Relaxed surfaces of Ga2Ni3Ge (P-6m2)

Miller indices refer to the conventional cell with roughly a = 4.9 Å, c = 3.9 Å. A slab's termination, or an adsorbate's site, needn't be the most stable one. Unless it was free, the lattice is the bulk crystal's, which may come from another functional.

A (0001) slab (6 Ga, 3 Ge and 9 Ni atoms), relaxed in r2SCAN with the first 10 atoms held:
18
Lattice="4.924 0 0 -2.462 4.2643 0 0 0 23.861" pbc="T T F"
Ga 0 0 5.559
Ni 2.462 0 5.842
Ni -1.231 2.132 5.842
Ni 1.231 2.132 5.842
Ge 2.462 1.421 7.707
Ga 0 2.843 7.724
Ga 0 0 9.692
Ni 2.462 0.006 9.692
Ni 1.236 2.129 9.692
Ni 3.688 2.129 9.692
Ge 2.462 1.421 11.679
Ga 0 2.843 11.689
Ni 2.462 0.011 13.644
Ni 1.241 2.127 13.644
Ni 3.683 2.127 13.644
Ga 0 0 13.736
Ga 0 2.843 15.635
Ge 2.462 1.421 15.671

A (0001) slab with H added as an adsorbate (18 Ga, 9 Ge, 1 H and 27 Ni atoms), relaxed in r2SCAN with the first 24 atoms held:
55
Lattice="0 8.5286 0 -7.386 4.2643 0 0 0 23.861" pbc="T T F"
Ge -2.462 1.421 5.704
Ga -4.924 2.843 5.739
Ga 0 2.843 5.739
Ge -4.924 5.686 5.704
Ge 0 5.686 5.704
Ga -2.462 7.107 5.739
Ga 0 0 7.639
Ga -2.462 4.264 7.639
Ga -4.924 8.529 7.639
Ni -3.684 2.127 7.732
Ni -1.24 2.127 7.732
Ni -4.924 4.275 7.732
Ni 0 4.275 7.732
Ni -6.146 6.391 7.732
Ni -3.702 6.391 7.732
Ni -1.222 6.391 7.732
Ni -2.462 8.539 7.732
Ni -6.164 10.655 7.732
Ge -2.462 1.421 9.692
Ga -4.924 2.843 9.692
Ga 0 2.843 9.692
Ge -4.924 5.686 9.692
Ge 0 5.686 9.692
Ga -2.462 7.107 9.692
Ni -3.688 2.129 11.678
Ni -1.236 2.129 11.678
Ga -7.385 4.263 11.689
Ni -4.923 4.266 11.688
Ga -2.462 4.266 11.689
Ni -0.001 4.266 11.688
Ni -6.154 6.395 11.688
Ni -3.695 6.396 11.688
Ni -1.229 6.396 11.688
Ga -4.926 8.528 11.689
Ni -2.462 8.534 11.678
Ni -6.156 10.659 11.688
Ge -2.462 1.421 13.661
Ga -4.901 2.83 13.656
Ga -0.023 2.83 13.656
Ge -4.924 5.686 13.654
Ge 0 5.686 13.654
Ga -2.462 7.133 13.656
Ni -4.918 4.264 15.521
Ni -0.006 4.264 15.521
Ni -6.158 6.391 15.521
Ni -3.696 6.401 15.521
Ni -1.228 6.401 15.521
Ni -6.152 10.656 15.521
Ni -3.692 2.132 15.589
Ni -1.232 2.132 15.589
Ni -2.462 8.53 15.589
Ga -7.369 4.254 15.806
Ga -2.462 4.284 15.806
Ga -4.941 8.519 15.806
H -2.462 1.421 16.499

A (0001) slab with H added as an adsorbate (18 Ga, 9 Ge, 1 H and 27 Ni atoms), relaxed in r2SCAN with the first 30 atoms held:
55
Lattice="0 8.5286 0 -7.386 4.2643 0 0 0 23.861" pbc="T T F"
Ga 0 0 5.559
Ga -2.462 4.264 5.559
Ga -4.924 8.529 5.559
Ni -3.693 2.132 5.842
Ni -1.231 2.132 5.842
Ni -4.924 4.264 5.842
Ni 0 4.264 5.842
Ni -6.155 6.397 5.842
Ni -3.693 6.397 5.842
Ni -1.231 6.397 5.842
Ni -2.462 8.528 5.842
Ni -6.155 10.661 5.842
Ge -2.462 1.421 7.707
Ga -4.924 2.843 7.724
Ga 0 2.843 7.724
Ge -4.924 5.686 7.707
Ge 0 5.686 7.707
Ga -2.462 7.107 7.724
Ga 0 0 9.692
Ni -3.688 2.129 9.692
Ni -1.236 2.129 9.692
Ni -4.924 4.27 9.692
Ga -2.462 4.264 9.692
Ni 0 4.27 9.692
Ni -6.15 6.393 9.692
Ni -3.698 6.393 9.692
Ni -1.226 6.393 9.692
Ga -4.924 8.529 9.692
Ni -2.462 8.535 9.692
Ni -6.16 10.658 9.692
Ge -2.43 1.44 11.694
Ga -4.924 2.843 11.659
Ga 0 2.843 11.743
Ge 0 5.649 11.694
Ge -4.956 5.704 11.694
Ga -2.462 7.107 11.659
Ni -4.898 4.261 13.603
Ni -3.677 6.375 13.603
Ni -1.221 6.421 13.603
Ni -2.488 8.525 13.603
Ni -3.709 10.64 13.603
Ni -6.165 10.685 13.603
Ga 0 0.013 13.738
Ga -2.451 4.258 13.738
Ga -4.935 8.522 13.738
Ni -1.248 2.122 13.762
Ni 0 4.285 13.762
Ni -6.138 6.386 13.762
Ga -4.924 2.843 15.623
Ge -4.789 5.608 15.63
Ge 0 5.842 15.63
Ga -2.462 7.107 15.623
Ge -2.597 9.872 15.63
Ga 0 2.843 15.706
H 0 2.843 17.248

A (0001) slab with Cl added as an adsorbate (1 Cl, 18 Ga, 9 Ge and 27 Ni atoms), relaxed in r2SCAN with the first 24 atoms held:
55
Lattice="0 8.5286 0 -7.386 4.2643 0 0 0 23.861" pbc="T T F"
Ge -2.462 1.421 5.704
Ga -4.924 2.843 5.739
Ga 0 2.843 5.739
Ge -4.924 5.686 5.704
Ge 0 5.686 5.704
Ga -2.462 7.107 5.739
Ga 0 0 7.639
Ga -2.462 4.264 7.639
Ga -4.924 8.529 7.639
Ni -3.684 2.127 7.732
Ni -1.24 2.127 7.732
Ni -4.924 4.275 7.732
Ni 0 4.275 7.732
Ni -6.146 6.391 7.732
Ni -3.702 6.391 7.732
Ni -1.222 6.391 7.732
Ni -2.462 8.539 7.732
Ni -6.164 10.655 7.732
Ge -2.462 1.421 9.692
Ga -4.924 2.843 9.692
Ga 0 2.843 9.692
Ge -4.924 5.686 9.692
Ge 0 5.686 9.692
Ga -2.462 7.107 9.692
Ni -3.686 2.128 11.673
Ni -1.238 2.128 11.673
Ga -7.383 4.263 11.683
Ni -4.917 4.262 11.69
Ga -2.462 4.268 11.683
Ni -0.007 4.262 11.69
Ni -6.16 6.392 11.69
Ni -3.694 6.403 11.69
Ni -1.23 6.403 11.69
Ga -4.927 8.527 11.683
Ni -2.462 8.537 11.673
Ni -6.15 10.656 11.69
Ge -4.924 5.686 13.642
Ge 0 5.686 13.642
Ge -2.462 1.421 13.677
Ga -4.883 2.819 13.66
Ga -0.041 2.819 13.66
Ga -2.462 7.155 13.66
Ni -4.912 4.271 15.515
Ni -0.012 4.271 15.515
Ni -6.155 6.382 15.515
Ni -3.705 6.404 15.515
Ni -1.219 6.404 15.515
Ni -6.155 10.647 15.515
Ni -3.7 2.136 15.597
Ni -1.224 2.136 15.597
Ni -2.462 8.521 15.597
Ga -7.34 4.238 15.748
Ga -2.462 4.317 15.748
Ga -4.97 8.502 15.748
Cl -2.462 1.421 17.434

A (0001) slab with Cl added as an adsorbate (1 Cl, 18 Ga, 9 Ge and 27 Ni atoms), relaxed in r2SCAN with the first 30 atoms held:
55
Lattice="0 8.5286 0 -7.386 4.2643 0 0 0 23.861" pbc="T T F"
Ga 0 0 5.559
Ga -2.462 4.264 5.559
Ga -4.924 8.529 5.559
Ni -3.693 2.132 5.842
Ni -1.231 2.132 5.842
Ni -4.924 4.264 5.842
Ni 0 4.264 5.842
Ni -6.155 6.397 5.842
Ni -3.693 6.397 5.842
Ni -1.231 6.397 5.842
Ni -2.462 8.528 5.842
Ni -6.155 10.661 5.842
Ge -2.462 1.421 7.707
Ga -4.924 2.843 7.724
Ga 0 2.843 7.724
Ge -4.924 5.686 7.707
Ge 0 5.686 7.707
Ga -2.462 7.107 7.724
Ga 0 0 9.692
Ni -3.688 2.129 9.692
Ni -1.236 2.129 9.692
Ni -4.924 4.27 9.692
Ga -2.462 4.264 9.692
Ni 0 4.27 9.692
Ni -6.15 6.393 9.692
Ni -3.698 6.393 9.692
Ni -1.226 6.393 9.692
Ga -4.924 8.529 9.692
Ni -2.462 8.535 9.692
Ni -6.16 10.658 9.692
Ge -2.427 1.441 11.691
Ga -4.924 2.843 11.652
Ge -0.001 5.646 11.691
Ge -4.958 5.705 11.691
Ga -2.462 7.107 11.652
Ga 0 2.843 11.759
Ni -4.897 4.259 13.592
Ni -3.675 6.375 13.591
Ni -1.222 6.422 13.592
Ni -2.488 8.524 13.592
Ni -3.71 10.64 13.592
Ni -6.164 10.686 13.591
Ga 0 0.01 13.736
Ga -2.452 4.259 13.737
Ga -4.933 8.523 13.735
Ni -1.256 2.117 13.784
Ni 0 4.294 13.784
Ni -6.129 6.381 13.783
Ga -4.925 2.843 15.619
Ge -4.749 5.585 15.63
Ge 0.001 5.888 15.63
Ga -2.463 7.107 15.62
Ge -2.637 9.849 15.629
Ga -7.384 7.107 15.689
Cl -7.381 7.108 17.846

A (0001) slab with Cl added as an adsorbate (1 Cl, 18 Ga, 9 Ge and 27 Ni atoms), relaxed in r2SCAN with the first 24 atoms held:
55
Lattice="0 8.5286 0 -7.386 4.2643 0 0 0 23.861" pbc="T T F"
Ge -2.462 1.421 5.704
Ga -4.924 2.843 5.739
Ga 0 2.843 5.739
Ge -4.924 5.686 5.704
Ge 0 5.686 5.704
Ga -2.462 7.107 5.739
Ga 0 0 7.639
Ga -2.462 4.264 7.639
Ga -4.924 8.529 7.639
Ni -3.684 2.127 7.732
Ni -1.24 2.127 7.732
Ni -4.924 4.275 7.732
Ni 0 4.275 7.732
Ni -6.146 6.391 7.732
Ni -3.702 6.391 7.732
Ni -1.222 6.391 7.732
Ni -2.462 8.539 7.732
Ni -6.164 10.655 7.732
Ge -2.462 1.421 9.692
Ga -4.924 2.843 9.692
Ga 0 2.843 9.692
Ge -4.924 5.686 9.692
Ge 0 5.686 9.692
Ga -2.462 7.107 9.692
Ni -3.679 2.135 11.685
Ni -1.232 2.131 11.676
Ni -4.934 4.275 11.685
Ga -2.466 4.266 11.679
Ni 0 4.266 11.676
Ni -6.154 6.396 11.676
Ni -3.707 6.399 11.685
Ni -1.226 6.383 11.685
Ga -4.92 8.531 11.679
Ni -2.452 8.54 11.685
Ga 0 8.524 11.679
Ni -6.16 10.647 11.685
Ga -4.924 2.843 13.632
Ga -2.462 7.107 13.632
Ge -2.436 1.436 13.67
Ga 0 2.843 13.653
Ge -4.949 5.7 13.67
Ge 0 5.656 13.67
Ni -3.69 2.151 15.519
Ni -4.942 4.258 15.518
Ni -3.696 6.415 15.518
Ni -1.245 6.384 15.519
Ni -2.444 8.522 15.519
Ni -6.14 10.648 15.519
Ni -1.244 2.124 15.574
Ni 0 4.28 15.574
Ni -6.142 6.389 15.574
Ga -2.518 4.296 15.741
Ga 0 8.464 15.741
Ga -4.868 8.561 15.741
Cl 0 2.843 17.382
